Relaxed surfaces of Te6B2Ba3 (R-3c)

Miller indices refer to the conventional cell with roughly a = 12.9 Å, c = 16.2 Å. A slab's termination, or an adsorbate's site, needn't be the most stable one. Unless it was free, the lattice is the bulk crystal's, which may come from another functional.

A (0001) slab (8 B, 12 Ba and 24 Te atoms), relaxed in r2SCAN:
44
Lattice="12.8381 0 0 -6.4191 11.1181 0 0 0 25.4776" pbc="T T F"
Te 2.163 0.359 7.924
Te 11.446 1.694 7.924
Te 5.648 9.065 7.924
B 0 0 8.011
Ba 1.354 3.632 8.685
Ba -3.95 8.13 8.685
Ba 2.597 10.474 8.685
Te -1.396 5.744 8.819
Te 2.143 7.037 8.819
Te -0.746 9.455 8.819
B 0 7.412 8.926
Te 7.279 1.704 10.811
B 6.419 3.706 10.796
Te 4.255 3.963 10.811
Te 7.723 5.452 10.811
Ba 4.011 0.499 11.203
Ba 10.401 3.224 11.203
Ba 4.846 7.396 11.203
B 0 0 11.868
Te 0.835 2.007 11.878
Te -5.098 9.392 11.878
Te 4.263 10.837 11.878
Te -0.835 5.405 13.599
B 0 7.412 13.609
Te 2.156 7.693 13.599
Te -1.321 9.139 13.599
Ba 7.993 0.017 14.275
Ba 2.437 4.188 14.275
Ba 8.827 6.914 14.275
Te 5.115 1.961 14.667
Te 8.583 3.45 14.667
B 6.419 3.706 14.681
Te 5.559 5.708 14.667
B 0 0 16.552
Te 10.696 0.375 16.659
Te 1.396 1.668 16.659
Te 7.165 9.075 16.659
Ba -1.354 3.78 16.793
Ba 3.822 8.056 16.793
Ba -2.469 10.4 16.793
B 0 7.412 17.466
Te 1.392 5.718 17.554
Te -2.163 7.053 17.554
Te 0.771 9.465 17.554

A (10-14) slab (12 B, 18 Ba and 36 Te atoms), relaxed in r2SCAN:
66
Lattice="12.8381 0 0 0 15.9101 0 0 0 27.9113" pbc="T T F"
Ba 4.931 1.505 8.37
Te 7.857 15.868 8.819
Te 5.026 7.74 8.95
Te 12.064 4.336 9.277
Te 0.925 12.259 9.368
Te 4.309 14.332 9.352
B 6.446 6.272 9.645
Te 8.573 6.45 9.597
B 6.486 14.32 9.58
Ba 10.523 13.548 9.679
Ba 2.428 5.711 9.934
B 0.031 2.503 10.08
Te 10.671 10.173 10.206
B 12.809 10.494 10.22
Te 2.207 2.251 10.263
Te 5.606 4.277 10.273
Te 7.317 12.472 10.339
Ba 4.096 10.885 10.37
Ba 8.987 3.134 10.535
Te 11.618 0.846 10.743
Te 1.278 8.858 10.936
Ba 1.653 15.001 11.816
Ba 11.184 7.118 11.856
Te 11.55 13.496 13.117
Te 1.293 5.459 13.31
Ba 8.833 11.182 13.321
Te 7.323 1.825 13.399
Ba 4.069 3.156 13.445
Te 5.536 9.943 13.497
Te 10.675 4.057 13.657
Te 2.152 12.089 13.708
B 12.828 3.791 13.817
B 12.83 11.865 13.807
B 6.429 8.053 14.095
B 6.427 15.89 14.104
Te 4.267 15.665 14.204
Te 8.582 7.787 14.255
Te 0.883 1.901 14.414
Ba 2.35 8.688 14.466
Te 11.934 10.019 14.513
Ba 10.425 0.662 14.59
Te 5.126 6.385 14.602
Te 7.707 14.258 14.794
Ba 8.073 4.726 16.055
Ba 4.766 12.753 16.095
Te 5.141 2.986 16.976
Te 7.639 10.998 17.168
Ba 10.27 8.71 17.376
Ba 2.323 0.958 17.542
Te 0.813 7.567 17.639
Te 4.212 9.593 17.648
Te 11.94 15.282 17.573
B 6.448 1.35 17.691
Te 8.587 1.671 17.705
B 6.389 9.341 17.831
Ba 3.991 6.133 17.977
Ba 8.734 14.206 18.232
Te 10.684 5.394 18.314
B 12.811 5.572 18.266
B 12.771 13.434 18.331
Te 5.494 15.495 18.544
Te 7.193 7.508 18.634
Te 2.11 13.422 18.56
Te 1.393 4.104 18.961
Te 11.4 11.886 19.093
Ba 1.488 10.339 19.541

A (01-15) slab (16 B, 24 Ba and 48 Te atoms), relaxed in r2SCAN with the first 40 atoms held:
88
Lattice="12.8381 0 0 6.4191 19.4099 0 0 0 30.4404" pbc="T T F"
Te 13.705 8.895 12.325
Ba 4.007 10.495 12.327
Te 11.541 1.481 12.613
Ba 8.015 18.881 12.738
Te 17.96 16.871 12.864
Ba 10.426 7.857 13.15
Te 7.286 9.457 13.152
Te 8.583 15.438 13.311
B 6.419 15.192 13.358
Te 4.255 7.312 13.821
B 6.419 7.558 13.773
Te 5.552 13.293 13.979
Ba 15.25 14.893 13.982
Te 7.716 5.879 14.267
Ba 4.823 3.869 14.393
Te 7.716 1.859 14.518
Ba 8.831 12.254 14.804
Te 11.971 13.855 14.806
B 6.419 0.18 15.013
Te 4.255 0.426 14.965
B 12.838 11.955 15.427
Te 15.002 11.71 15.475
Te 13.705 17.69 15.634
Ba 16.846 19.291 15.636
Te 11.541 10.276 15.922
Ba 14.434 8.267 16.047
Te 11.541 6.257 16.173
Ba 10.426 16.652 16.459
Te 7.286 18.253 16.461
Te 2.164 4.823 16.62
B 12.838 4.578 16.668
Te 17.093 16.108 17.13
B 6.419 16.353 17.082
Te 11.971 2.678 17.289
Ba 8.831 4.279 17.291
Te 7.716 14.674 17.577
Ba 4.823 12.664 17.702
Te 7.716 10.655 17.828
Ba 2.412 1.64 18.113
Te 5.552 3.241 18.116
Te 1.461 3.754 8.016
Te 10.758 2.471 8.396
B 12.897 2.166 8.587
Te 0.859 0.142 9.068
Ba 3.847 1.708 9.316
Te 5.031 8.275 9.522
Te 7.191 0.693 9.765
Te 8.609 6.676 9.849
Ba 7.991 9.807 9.793
Ba 16.881 18.862 9.881
B 6.418 6.626 10.029
Te 10.714 17.838 10.546
B 12.858 18.215 10.533
Te 5.583 4.686 10.597
Ba 2.332 5.972 10.551
Te 14.241 12.435 10.996
Te 14.287 16.623 10.974
Ba 8.91 3.468 11.249
Ba 11.526 14.599 11.357
Te 10.737 11.113 11.487
B 12.942 10.815 11.606
Te 12.018 5.102 11.757
Te 2.175 2.92 12.32
B 12.842 3.196 12.267
Te 4.244 9.215 18.121
B 6.415 8.94 18.173
Te 7.239 7.033 18.683
B 6.315 1.321 18.834
Te 8.52 1.023 18.954
Ba 14.151 16.946 19.083
Ba 10.348 8.668 19.192
Te 11.435 19.111 19.445
Te 11.389 14.922 19.467
Te 13.674 7.449 19.844
Ba 4.087 6.164 19.889
B 12.818 13.33 19.907
Te 14.962 13.707 19.895
B 12.84 5.509 20.411
Ba 11.266 2.328 20.647
Te 10.648 5.459 20.591
Ba 8.795 12.683 20.559
Te 12.066 11.443 20.675
Te 1.388 3.86 20.919
Ba 15.411 10.428 21.124
Te 5.56 11.994 21.372
B 6.36 9.97 21.853
Te 8.499 9.665 22.044
Te 4.958 8.381 22.424
